Relaxed structures from a DFT study of these cases:
- a Si dangling bond (backed by two Ge and one Si) with Al in place of the Si near the interface of HfO2/SiO2 on Si0.75Ge0.25(001) strained to Si
- a Si dangling bond (backed by two Ge and one Si) near the interface of HfO2/SiO2 on Si0.75Ge0.25(001) strained to Si

They can include metastable forms and reference structures, such as a clean host or a free molecule. Learned potentials proposed many of the starting structures, and made any amorphous part.

A periodic cell (AlGe22H3Hf33O130Si99, charge -1, net moment 1 μB), relaxed in r2SCAN:
288
Lattice="10.8885 0 0 0 10.8885 0 1.0626 -0.3853 38.1647" pbc="T T T"
O 2.882 2.743 0.043
O 8.29 8.177 0.099
Si 4.076 3.848 0.23
Si 9.473 9.289 0.211
Al 9.165 3.622 0.253
Si 2.004 7.059 0.321
Si 4.069 9.4 0.296
Si 1.625 1.747 0.356
Si 7.504 1.792 0.422
Si 7.195 7.021 0.434
Si 0.242 8.148 1.509
Ge 2.842 0.063 1.56
Si 8.515 0.079 1.62
Si 5.706 2.757 1.594
Si 3.09 5.499 1.643
Ge 0.081 2.831 1.69
Ge 8.349 5.424 1.669
Ge 5.588 8.216 1.651
Si 4.31 1.395 2.941
Ge 1.576 4.199 2.993
Si 9.796 6.803 2.959
Si 1.526 9.53 2.975
Ge 7.048 9.634 2.974
Si 9.807 1.343 3.111
Si 6.96 4.119 3.071
Si 4.349 6.814 3.111
Si 0.255 -0.019 4.447
Si 5.633 0.059 4.37
Ge 2.949 2.747 4.366
Si 8.372 2.736 4.378
Si 0.214 5.516 4.413
Si 2.92 8.205 4.368
Ge 8.417 8.176 4.358
Si 5.678 5.467 4.488
Si 7.003 1.398 5.729
Si 1.57 6.86 5.748
Si 1.593 1.376 5.795
Si 4.28 4.122 5.778
Si 9.746 4.106 5.761
Si 7.05 6.834 5.814
Si 9.754 9.545 5.771
Si 4.299 9.561 5.759
Ge 8.366 0.028 7.128
Si 0.216 2.744 7.15
Ge 5.633 2.732 7.134
Si 2.974 0.052 7.156
Ge 2.917 5.491 7.152
Si 8.423 5.481 7.16
Si 5.667 8.201 7.156
Ge 11.077 8.162 7.162
Si 9.746 1.386 8.523
Si 1.552 4.115 8.54
Ge 7.014 4.131 8.537
Si 4.324 6.83 8.539
Si 7.019 9.55 8.549
Ge 1.581 9.576 8.537
Si 4.307 1.383 8.573
Si 9.734 6.809 8.591
Si 5.699 0.037 9.927
Si 11.047 0.013 9.905
Si 2.958 2.802 9.892
Si 5.642 5.478 9.939
Si 11.104 5.457 9.945
Si 8.369 8.196 9.935
Ge 8.367 2.711 9.951
Ge 2.97 8.184 9.954
Si 1.562 1.406 11.13
Si 9.711 4.124 11.286
Si 1.569 6.813 11.326
Si 6.993 6.84 11.284
Si 4.381 9.572 11.286
Si 9.704 9.553 11.349
Si 7.008 1.351 11.395
Si 4.317 4.122 11.353
Ge 2.964 0.115 12.509
Ge 11.066 2.668 12.548
Si 2.983 5.538 12.704
Ge 8.34 5.485 12.693
Ge 5.688 8.198 12.749
Si 11.101 8.187 12.682
Si 8.343 -0.017 12.799
Si 5.666 2.737 12.762
Ge 1.571 4.078 13.895
Si 1.651 9.602 13.878
Si 4.293 1.337 14.081
Si 9.775 1.326 14.069
Si 9.749 6.855 14.084
Si 6.99 4.109 14.161
Si 4.243 6.914 14.189
Ge 7.041 9.529 14.353
Si 2.645 2.503 15.239
Si 10.922 5.215 15.239
Si 0.55 0.18 15.303
Si 8.715 2.974 15.325
Si 3.263 8.773 15.356
Si 5.058 10.421 15.405
Si 5.846 5.76 15.452
Si 8.255 7.837 15.631
O 1.575 1.376 15.759
O 9.821 4.105 15.817
O 7.066 6.753 15.905
H 0.796 5.823 16.352
O 3.072 3.296 16.595
O 8.174 2.201 16.667
O 11.188 10.248 16.714
H 5.292 -0.037 16.816
O 2.475 8.65 16.832
O 5.126 5.4 16.878
O 8.9 8.074 17.136
Si 1.275 9.363 17.681
Si 2.596 3.377 18.134
O 6.471 3.537 18.081
Si 7.862 2.71 18.168
O 1.07 3.97 18.25
O 10.035 5.907 18.183
Si 5.315 4.649 18.284
Si 9.788 7.498 18.37
O 11.22 8.251 18.392
O 9.226 3.462 18.669
O 2.685 1.904 18.772
O 3.827 4.222 18.806
Si 10.504 4.483 18.82
O 1.959 10.263 18.844
O 7.467 1.485 19.126
O 5.947 5.575 19.459
Si 2.061 0.75 19.695
O 9.006 7.738 19.804
O 11.446 1.266 20.062
O 6.661 10.065 20.153
Si 7.528 0.54 20.421
O 10.727 4.721 20.395
O 9.121 0.243 20.626
O 2.919 0.557 21.049
Si 6.383 5.18 20.971
Si 10.386 1.022 21.232
O 7.826 4.52 21.246
Si 9.192 7.982 21.398
Hf 5.994 8.789 21.48
O 5.278 4.149 21.601
O 6.38 6.65 21.68
O 7.061 1.21 21.809
O 3.243 5.745 21.831
O 10.36 8.944 21.768
Hf 9.713 4.453 21.999
O 4.143 8.217 22.046
O 10.027 2.406 22.075
O 9.316 6.569 22.249
O 7.851 8.562 22.226
O 2.847 3.127 22.334
O 1.544 7.685 22.321
Si 3.882 4.353 22.358
O 11.044 0.27 22.511
Si 3.008 7.173 22.538
O 5.387 10.264 22.744
Hf 3.141 1.02 22.958
O 11.287 4.801 23.317
Hf 0.688 9.221 23.301
Hf 7.576 6.624 23.504
O 2.581 9.94 23.46
Hf 6.572 0.839 23.7
O 4.896 1.944 23.751
O 1.585 1.8 23.906
O 3.833 4.588 24.016
O 6.464 4.996 23.985
Hf 10.429 1.525 24.134
O 8.854 4.85 24.12
O 8.402 1.965 24.173
O 3.342 7.195 24.213
O 5.874 7.603 24.21
Hf 1.84 3.814 24.346
Hf 4.434 9.182 24.297
O 11.456 7.811 24.831
Hf 10.422 6.016 24.908
O 10.628 10.584 24.904
O 8.724 7.436 24.961
O 6.217 10.135 25.057
O 3.711 0.32 25.224
Hf 7.494 3.591 25.181
Hf 5.034 5.908 25.153
O 10.993 3.059 25.43
O 1.374 5.464 25.637
O 6.574 1.657 25.711
Hf 4.535 2.179 25.893
O 2.711 2.994 26.068
O 5.579 3.995 26.091
Hf 2.151 7.3 26.183
O 3.71 8.757 26.199
O 6.693 6.254 26.491
O 3.752 6.005 26.674
O 8.595 9.749 26.695
O 9.786 5.977 26.782
Hf 6.81 -0.263 26.927
O 1.448 0.756 27.012
Hf 8.291 7.566 26.96
O 1.273 9.1 27.038
Hf 10.514 10.401 26.963
O 7.988 3.739 27.07
Hf 3.011 10.454 27.078
O 9.914 1.433 27.198
Hf 0.93 2.694 27.334
O 4.686 0.865 27.517
O 6.48 8.801 27.722
Hf 6.503 4.894 28.061
O 1.944 6.888 28.239
O 9.963 7.924 28.195
O 7.256 1.116 28.356
O 10.379 3.895 28.372
O 2.232 3.769 28.485
Hf 8.867 2.473 28.551
O 4.899 3.648 28.612
Hf 3.371 5.447 28.665
O 8.015 6.15 28.715
Hf 9.946 5.831 28.932
O 5.214 6.367 29.011
O 2.764 9.707 29.037
O 10.611 10.313 29.039
Hf 0.825 8.489 29.152
Hf 5.588 1.86 29.381
O 0.909 1.849 29.505
O 7.295 3.456 29.569
Hf 5.74 8.31 29.554
O 5.402 10.478 29.831
O 3.711 1.496 30.05
O 11.066 6.909 30.277
O 9.271 1.86 30.435
Hf 2.335 2.952 30.377
O 2.885 5.09 30.543
O 7.357 8.153 30.52
Hf 3.597 10.353 30.695
Hf 10.887 0.468 30.756
O 9.531 4.641 30.925
O 4.386 8.459 31.051
O 0.903 9.339 31.053
O 5.832 2.497 31.397
Hf 7.917 3.234 31.57
O 1.93 0.841 31.757
O 1.037 3.663 31.835
Si 7.692 8.375 32.087
O 3.486 3.364 32.228
Si 10.559 4.475 32.159
O 7.052 4.916 32.232
O 9.157 7.822 32.346
Hf 11.15 7.848 32.322
O 9.861 0.067 32.433
O 2.38 7.193 32.422
O 7.444 9.931 32.415
Hf 2.501 5.166 32.639
Si 4.816 2.586 32.679
O 7.787 1.677 32.763
O 11.222 5.795 32.799
O 6.485 7.574 32.917
O 3.187 9.822 32.86
O 4.244 1.094 33.02
Si 8.378 0.215 33.065
O 4.705 5.93 33.098
Hf 4.034 7.935 33.137
Si 2.727 0.463 33.155
O 9.737 3.57 33.26
Si 6.355 5.919 33.259
O 5.421 3.306 34.005
O 11.174 8.702 34.097
O 1.895 0.777 34.459
O 2.434 5.173 34.589
O 8.197 0.005 34.673
O 7.161 5.818 34.667
Si 9.935 3.386 34.943
O 3.396 7.586 34.978
O 11.473 2.85 35.269
O 8.728 2.429 35.387
O 9.247 7.431 35.385
O 3.457 2.541 35.463
Si 5.087 2.776 35.539
O 9.575 4.864 35.479
Si 10.737 8.113 35.536
O 6.132 1.514 35.628
Si 1.938 1.932 35.619
Si 2.424 6.421 35.621
Si 7.741 1.165 35.71
Si 8.45 6.042 35.653
O 11.8 6.941 35.867
O 5.457 3.772 36.772
O 10.821 9.195 36.765
O 1.907 1.19 37.051
O 2.84 5.86 37.082
O 7.812 6.027 37.137
O 8.02 0.661 37.198
H 5.773 9.575 37.242
O 4.022 7.906 37.985

A periodic cell (AlGe22H3Hf33O130Si99), relaxed in r2SCAN:
288
Lattice="10.8885 0 0 0 10.8885 0 1.0626 -0.3853 38.1647" pbc="T T T"
O 2.899 2.736 0.061
O 8.29 8.182 0.105
Si 4.085 3.852 0.22
Si 9.488 9.28 0.194
Si 2.018 7.053 0.304
Si 4.079 9.398 0.284
Si 1.663 1.714 0.35
Si 7.423 1.685 0.428
Si 7.165 7.057 0.418
Al 9.072 3.517 0.556
Si 0.26 8.145 1.495
Ge 2.861 0.046 1.567
Si 8.528 0.047 1.634
Si 5.693 2.743 1.601
Si 3.108 5.504 1.636
Ge 0.161 2.8 1.72
Ge 8.333 5.494 1.677
Ge 5.585 8.232 1.664
Si 4.314 1.378 2.959
Ge 1.611 4.217 3.011
Si 9.828 6.816 2.967
Si 1.54 9.518 2.973
Ge 7.056 9.622 2.995
Si 9.81 1.333 3.122
Si 6.98 4.095 3.07
Si 4.361 6.809 3.112
Si 0.275 -0.025 4.447
Si 5.645 0.052 4.385
Ge 2.966 2.743 4.378
Si 8.388 2.727 4.399
Si 0.227 5.513 4.422
Si 2.933 8.197 4.373
Ge 8.435 8.171 4.37
Si 5.703 5.464 4.482
Si 7.013 1.389 5.743
Si 1.607 1.372 5.801
Si 4.306 4.115 5.779
Si 9.763 4.103 5.771
Si 7.069 6.825 5.819
Si 1.585 6.858 5.756
Si 9.77 9.545 5.776
Si 4.31 9.551 5.767
Ge 8.381 0.021 7.137
Ge 5.648 2.727 7.145
Si 2.986 0.045 7.162
Si 0.231 2.737 7.157
Ge 2.938 5.486 7.153
Si 8.437 5.474 7.169
Ge 0.205 8.162 7.168
Si 5.679 8.192 7.16
Si 9.76 1.379 8.531
Si 1.572 4.109 8.541
Ge 7.028 4.126 8.546
Si 4.339 6.824 8.546
Ge 1.595 9.572 8.546
Si 4.318 1.376 8.578
Si 9.748 6.807 8.595
Si 7.032 9.54 8.552
Si 5.71 0.029 9.927
Si 11.059 0.006 9.913
Si 2.971 2.795 9.897
Si 5.654 5.471 9.946
Si 11.12 5.451 9.943
Si 8.381 8.188 9.94
Ge 8.38 2.703 9.956
Ge 2.983 8.177 9.959
Si 1.575 1.4 11.134
Si 9.725 4.119 11.285
Si 1.58 6.806 11.328
Si 7.005 6.834 11.289
Si 4.393 9.566 11.289
Si 7.019 1.342 11.396
Si 4.329 4.114 11.358
Si 9.715 9.546 11.353
Ge 2.977 0.108 12.512
Ge 11.075 2.662 12.549
Si 2.993 5.531 12.706
Ge 8.353 5.477 12.695
Si 11.112 8.178 12.683
Si 8.352 -0.025 12.8
Si 5.677 2.729 12.764
Ge 5.699 8.191 12.752
Ge 1.579 4.072 13.893
Si 1.661 9.595 13.877
Si 4.303 1.33 14.084
Si 9.782 1.32 14.068
Si 9.759 6.849 14.085
Si 7 4.102 14.162
Si 4.251 6.91 14.188
Ge 7.048 9.523 14.355
Si 2.652 2.498 15.238
Si 10.93 5.209 15.242
Si 0.557 0.171 15.3
Si 8.722 2.965 15.327
Si 3.268 8.766 15.36
Si 5.066 10.414 15.409
Si 5.851 5.754 15.451
Si 8.263 7.83 15.632
O 1.581 1.368 15.749
O 9.829 4.097 15.81
O 7.074 6.746 15.894
H 0.807 5.818 16.35
O 3.072 3.296 16.589
O 8.18 2.19 16.663
O 11.192 10.237 16.706
H 5.304 -0.045 16.818
O 2.478 8.641 16.829
O 5.124 5.401 16.872
O 8.903 8.07 17.131
Si 1.276 9.354 17.681
Si 2.596 3.373 18.131
O 6.474 3.538 18.056
Si 7.86 2.706 18.163
O 1.07 3.966 18.243
O 10.035 5.9 18.17
Si 5.316 4.644 18.277
Si 9.789 7.49 18.369
O 11.222 8.243 18.387
O 9.226 3.457 18.661
O 2.684 1.897 18.759
O 3.828 4.216 18.799
Si 10.503 4.478 18.815
O 1.96 10.258 18.838
O 7.455 1.486 19.121
O 5.949 5.567 19.452
Si 2.06 0.747 19.688
O 9.004 7.727 19.799
O 11.444 1.264 20.051
O 6.659 10.061 20.143
Si 7.524 0.537 20.413
O 10.724 4.721 20.389
O 9.118 0.242 20.611
O 2.917 0.555 21.04
Si 6.377 5.175 20.967
Si 10.383 1.019 21.219
O 7.821 4.518 21.244
Si 9.187 7.977 21.394
Hf 5.989 8.786 21.469
O 5.272 4.143 21.596
O 6.371 6.646 21.675
O 7.06 1.204 21.802
O 3.239 5.741 21.826
O 10.353 8.943 21.758
Hf 9.708 4.45 21.992
O 4.139 8.214 22.049
O 10.021 2.403 22.065
O 9.312 6.566 22.248
O 7.844 8.556 22.218
O 2.838 3.125 22.327
O 1.539 7.682 22.312
Si 3.877 4.348 22.352
O 11.042 0.268 22.5
Si 3.002 7.168 22.533
O 5.386 10.259 22.735
Hf 3.132 1.018 22.949
O 11.279 4.799 23.311
Hf 0.683 9.219 23.289
Hf 7.568 6.619 23.496
O 2.575 9.938 23.452
Hf 6.566 0.835 23.691
O 4.888 1.94 23.741
O 1.578 1.8 23.901
O 3.828 4.582 24.012
O 6.456 4.991 23.985
Hf 10.422 1.525 24.12
O 8.846 4.846 24.115
O 8.395 1.964 24.167
O 3.333 7.188 24.209
O 5.867 7.596 24.208
Hf 1.833 3.813 24.338
Hf 4.428 9.175 24.285
O 11.447 7.81 24.822
Hf 10.414 6.014 24.897
O 10.621 10.585 24.894
O 8.713 7.431 24.956
O 6.207 10.131 25.049
Hf 5.025 5.905 25.149
O 3.702 0.32 25.219
Hf 7.488 3.588 25.175
O 10.983 3.057 25.423
O 1.364 5.462 25.631
O 6.565 1.654 25.704
Hf 4.526 2.181 25.879
O 2.701 2.994 26.064
O 5.572 3.993 26.096
Hf 2.142 7.299 26.171
O 3.701 8.755 26.189
O 6.681 6.256 26.494
O 3.742 6.004 26.67
O 8.589 9.745 26.685
O 9.776 5.974 26.775
Hf 6.806 -0.265 26.913
Hf 10.508 10.4 26.947
O 1.44 0.757 27.015
Hf 8.281 7.564 26.95
O 1.265 9.1 27.029
O 7.977 3.737 27.068
Hf 3.006 10.455 27.064
O 9.905 1.431 27.192
Hf 0.92 2.695 27.321
O 4.671 0.875 27.512
O 6.473 8.804 27.723
Hf 6.489 4.895 28.057
O 1.923 6.88 28.229
O 9.956 7.92 28.185
O 7.241 1.111 28.351
O 10.366 3.892 28.377
Hf 8.853 2.468 28.535
O 2.219 3.767 28.482
O 4.883 3.655 28.624
Hf 3.359 5.446 28.654
O 8.011 6.139 28.717
Hf 9.942 5.834 28.911
O 5.198 6.375 29.011
O 2.763 9.693 29.024
O 10.604 10.308 29.031
Hf 0.821 8.488 29.137
Hf 5.569 1.85 29.367
O 0.895 1.853 29.511
Hf 5.725 8.317 29.549
O 7.279 3.45 29.563
O 5.376 10.479 29.828
O 3.695 1.494 30.053
O 11.049 6.915 30.277
O 9.249 1.848 30.427
Hf 2.324 2.957 30.37
O 2.858 5.101 30.537
O 7.34 8.156 30.52
Hf 10.876 0.468 30.737
Hf 3.567 10.35 30.689
O 9.525 4.612 30.97
O 0.922 9.342 31.041
O 4.383 8.471 31.07
O 5.836 2.464 31.4
Hf 7.902 3.232 31.542
O 1.921 0.843 31.756
O 1.046 3.66 31.86
Si 7.687 8.391 32.081
O 3.502 3.38 32.21
Si 10.568 4.469 32.189
O 7.04 4.912 32.223
O 9.156 7.85 32.343
Hf 11.148 7.851 32.298
O 9.866 0.064 32.429
O 2.381 7.201 32.424
O 7.436 9.952 32.404
Hf 2.509 5.175 32.624
Si 4.815 2.584 32.672
O 7.818 1.707 32.794
O 11.225 5.805 32.803
O 6.497 7.581 32.931
O 3.17 9.833 32.886
Si 8.385 0.226 33.051
O 4.224 1.111 33.051
O 4.71 5.941 33.104
Hf 4.031 7.949 33.135
Si 2.709 0.476 33.157
O 9.786 3.581 33.336
Si 6.361 5.925 33.25
O 5.416 3.307 34.004
O 11.186 8.687 34.093
O 1.86 0.833 34.448
O 2.43 5.157 34.586
O 8.207 0 34.663
O 7.187 5.791 34.654
Si 9.947 3.386 34.986
O 3.396 7.58 34.986
O 11.462 2.869 35.44
O 9.262 7.404 35.389
O 8.778 2.399 35.478
O 3.465 2.539 35.501
Si 5.096 2.779 35.531
Si 10.75 8.096 35.523
O 6.15 1.525 35.635
Si 1.948 1.934 35.646
O 9.565 4.825 35.611
Si 2.43 6.409 35.61
Si 7.748 1.148 35.701
Si 8.446 6.031 35.664
O 11.807 6.928 35.886
O 5.468 3.772 36.773
O 10.823 9.186 36.755
O 1.929 1.158 37.066
O 2.848 5.843 37.078
O 7.769 6.058 37.137
O 7.999 0.593 37.188
H 5.79 9.576 37.237
O 4.039 7.899 37.976

A periodic cell (AlGe22H3Hf33O130Si99, charge +2), relaxed in r2SCAN:
288
Lattice="10.8885 0 0 0 10.8885 0 1.0626 -0.3853 38.1647" pbc="T T T"
O 2.916 2.738 0.111
Si 4.104 3.855 0.194
O 8.316 8.174 0.153
Si 9.507 9.28 0.163
Si 1.679 1.712 0.329
Si 2.035 7.045 0.269
Si 4.109 9.393 0.254
Si 7.43 1.669 0.391
Si 7.19 7.042 0.393
Al 9.088 3.498 0.458
Si 0.286 8.152 1.478
Ge 2.89 0.041 1.579
Si 8.543 0.05 1.619
Si 5.72 2.75 1.587
Si 3.123 5.505 1.627
Ge 0.168 2.811 1.723
Ge 8.371 5.465 1.677
Ge 5.61 8.229 1.676
Si 4.339 1.388 2.937
Si 9.853 6.819 2.935
Ge 1.626 4.223 2.987
Si 1.55 9.521 2.963
Ge 7.075 9.63 2.978
Si 9.809 1.345 3.108
Si 6.997 4.095 3.062
Si 4.367 6.812 3.102
Si 0.289 -0.012 4.438
Si 5.659 0.057 4.393
Ge 2.984 2.742 4.384
Si 8.395 2.732 4.409
Si 0.234 5.513 4.428
Si 2.942 8.203 4.376
Ge 8.451 8.172 4.372
Si 5.716 5.473 4.476
Si 7.027 1.387 5.743
Si 1.601 6.856 5.748
Si 1.618 1.375 5.794
Si 4.326 4.12 5.769
Si 9.773 4.104 5.769
Si 7.082 6.828 5.809
Si 9.789 9.55 5.761
Si 4.321 9.555 5.76
Ge 8.394 0.015 7.148
Si 2.998 0.047 7.168
Si 0.246 2.742 7.163
Ge 5.661 2.729 7.158
Ge 2.953 5.485 7.163
Si 8.447 5.477 7.175
Ge 0.22 8.166 7.175
Si 5.694 8.197 7.163
Si 9.773 1.381 8.525
Si 1.585 4.109 8.544
Ge 7.041 4.131 8.546
Si 4.355 6.827 8.54
Ge 1.609 9.575 8.544
Si 4.327 1.378 8.578
Si 9.757 6.812 8.592
Si 7.042 9.539 8.555
Si 5.721 0.031 9.937
Si 11.068 0.008 9.928
Si 2.982 2.797 9.91
Si 11.131 5.456 9.949
Ge 8.392 2.702 9.973
Si 5.666 5.475 9.963
Ge 2.996 8.178 9.971
Si 8.392 8.188 9.951
Si 1.588 1.399 11.137
Si 9.738 4.123 11.285
Si 1.59 6.808 11.33
Si 7.019 6.836 11.295
Si 4.408 9.562 11.289
Si 7.026 1.342 11.404
Si 4.339 4.114 11.366
Si 9.722 9.546 11.359
Ge 2.985 0.105 12.534
Ge 11.087 2.66 12.57
Si 3.001 5.534 12.716
Ge 8.361 5.472 12.722
Si 11.12 8.176 12.694
Si 8.358 -0.029 12.813
Si 5.687 2.731 12.78
Ge 5.713 8.193 12.774
Ge 1.585 4.08 13.898
Si 1.668 9.587 13.881
Si 4.313 1.331 14.094
Si 9.79 1.314 14.07
Si 9.771 6.847 14.094
Si 7.007 4.098 14.177
Si 4.254 6.914 14.193
Ge 7.056 9.526 14.368
Si 0.561 0.162 15.319
Si 2.654 2.503 15.258
Si 10.945 5.21 15.27
Si 8.732 2.955 15.352
Si 3.27 8.766 15.381
Si 5.077 10.422 15.431
Si 5.85 5.752 15.476
O 1.582 1.367 15.731
Si 8.276 7.827 15.655
O 9.842 4.09 15.795
O 7.082 6.745 15.873
H 0.831 5.819 16.368
O 3.066 3.307 16.591
O 8.19 2.17 16.667
O 11.2 10.219 16.703
H 5.33 -0.034 16.833
O 2.477 8.631 16.829
O 5.113 5.415 16.878
O 8.915 8.067 17.136
Si 1.28 9.344 17.704
O 6.478 3.545 17.996
Si 2.592 3.371 18.148
O 10.037 5.89 18.146
Si 7.854 2.703 18.172
O 1.067 3.965 18.234
Si 5.321 4.639 18.286
Si 9.793 7.474 18.388
O 11.226 8.226 18.385
O 9.225 3.455 18.643
O 2.683 1.884 18.74
O 3.833 4.209 18.797
Si 10.501 4.475 18.826
O 1.971 10.257 18.833
O 7.421 1.495 19.122
O 5.967 5.553 19.446
Si 2.067 0.746 19.698
O 8.999 7.71 19.797
O 0.562 1.26 20.043
O 6.657 10.054 20.129
Si 7.52 0.529 20.411
O 10.721 4.729 20.387
O 9.121 0.251 20.568
O 2.931 0.551 21.036
Si 6.384 5.171 20.973
Si 10.379 1.017 21.208
O 7.826 4.507 21.231
Si 9.187 7.975 21.397
Hf 5.987 8.789 21.473
O 5.274 4.14 21.587
O 6.379 6.646 21.666
O 10.362 8.939 21.727
O 7.071 1.191 21.802
O 3.241 5.734 21.816
O 10.019 2.402 22.048
Hf 9.704 4.445 22.003
O 4.139 8.207 22.033
O 9.311 6.565 22.246
O 7.848 8.561 22.215
O 2.843 3.118 22.318
Si 3.879 4.343 22.349
O 1.539 7.676 22.298
O 11.027 0.262 22.488
Si 3.002 7.162 22.522
O 5.377 10.262 22.73
Hf 3.138 1.015 22.955
O 11.282 4.797 23.303
Hf 0.683 9.212 23.275
O 2.571 9.933 23.441
Hf 7.566 6.622 23.498
Hf 6.566 0.831 23.693
O 4.892 1.941 23.739
O 1.575 1.795 23.889
O 3.828 4.577 24.007
O 6.457 4.991 23.979
Hf 10.42 1.518 24.112
O 8.847 4.842 24.103
O 8.395 1.964 24.159
O 3.332 7.184 24.198
O 5.865 7.596 24.198
Hf 1.833 3.809 24.332
Hf 4.423 9.171 24.279
O 11.447 7.804 24.809
Hf 10.416 6.01 24.89
O 10.622 10.58 24.885
O 8.715 7.429 24.952
O 6.202 10.127 25.044
Hf 5.022 5.903 25.142
O 3.696 0.32 25.206
Hf 7.488 3.584 25.169
O 10.981 3.054 25.414
O 1.363 5.458 25.624
O 6.566 1.65 25.702
Hf 4.526 2.183 25.874
O 2.698 2.989 26.057
O 5.571 3.992 26.091
Hf 2.139 7.296 26.159
O 3.699 8.752 26.18
O 6.679 6.253 26.488
O 3.741 6.002 26.665
O 8.586 9.741 26.675
O 9.773 5.964 26.766
Hf 8.276 7.563 26.943
Hf 10.505 10.394 26.934
Hf 6.805 10.616 26.907
O 1.434 0.754 27.012
O 1.262 9.096 27.017
Hf 3.003 10.455 27.05
O 7.974 3.732 27.064
O 9.902 1.426 27.18
Hf 0.914 2.692 27.307
O 4.663 0.874 27.506
O 6.476 8.795 27.719
Hf 6.484 4.892 28.049
O 1.91 6.869 28.218
O 9.956 7.913 28.172
O 7.234 1.101 28.346
O 10.359 3.883 28.379
Hf 8.846 2.459 28.52
O 2.213 3.76 28.477
O 4.876 3.648 28.62
Hf 3.353 5.441 28.64
O 8.011 6.128 28.715
Hf 9.942 5.831 28.888
O 5.191 6.37 29.008
O 2.762 9.677 29.007
O 10.6 10.3 29.023
Hf 0.821 8.483 29.12
Hf 5.559 1.839 29.351
O 0.89 1.847 29.513
Hf 5.723 8.311 29.54
O 7.269 3.439 29.555
O 5.36 10.464 29.816
O 3.689 1.483 30.057
O 11.037 6.916 30.275
O 9.235 1.83 30.419
Hf 2.321 2.95 30.359
O 2.846 5.103 30.53
O 7.337 8.151 30.518
Hf 10.869 0.462 30.722
Hf 3.55 10.337 30.673
O 9.52 4.582 31
O 0.938 9.337 31.029
O 4.383 8.464 31.075
O 5.841 2.432 31.399
Hf 7.896 3.218 31.519
O 1.919 0.837 31.759
O 1.055 3.651 31.868
Si 7.686 8.394 32.074
O 3.514 3.382 32.197
Si 10.576 4.455 32.204
O 7.037 4.895 32.225
Hf 11.145 7.84 32.264
O 9.873 0.052 32.428
O 2.381 7.198 32.424
O 9.155 7.858 32.353
O 7.431 9.955 32.401
Hf 2.514 5.172 32.601
Si 4.815 2.575 32.658
O 7.839 1.717 32.818
O 11.228 5.801 32.803
O 6.503 7.576 32.934
O 3.172 9.831 32.899
Si 8.392 0.223 33.038
O 4.216 1.121 33.086
O 4.711 5.938 33.108
Hf 4.034 7.949 33.116
Si 2.706 0.474 33.152
Si 6.362 5.921 33.237
O 9.829 3.573 33.383
O 5.417 3.304 33.997
O 11.205 8.666 34.084
O 1.855 0.842 34.45
O 2.422 5.139 34.582
O 8.217 -0.012 34.659
O 7.194 5.779 34.651
Si 9.961 3.378 35.011
O 3.404 7.573 34.993
O 9.275 7.389 35.408
O 8.797 2.385 35.522
O 3.474 2.535 35.542
Si 5.103 2.773 35.509
O 11.467 2.865 35.519
Si 10.768 8.076 35.499
O 6.158 1.525 35.648
Si 1.956 1.93 35.643
Si 8.451 6.019 35.647
Si 2.437 6.399 35.583
Si 7.754 1.137 35.681
O 9.563 4.806 35.668
O 11.822 6.924 35.92
O 10.822 9.181 36.741
O 5.476 3.768 36.766
O 1.949 1.136 37.071
O 2.867 5.829 37.066
O 7.766 6.064 37.134
O 7.983 0.565 37.182
H 5.816 9.578 37.213
O 4.068 7.894 37.984
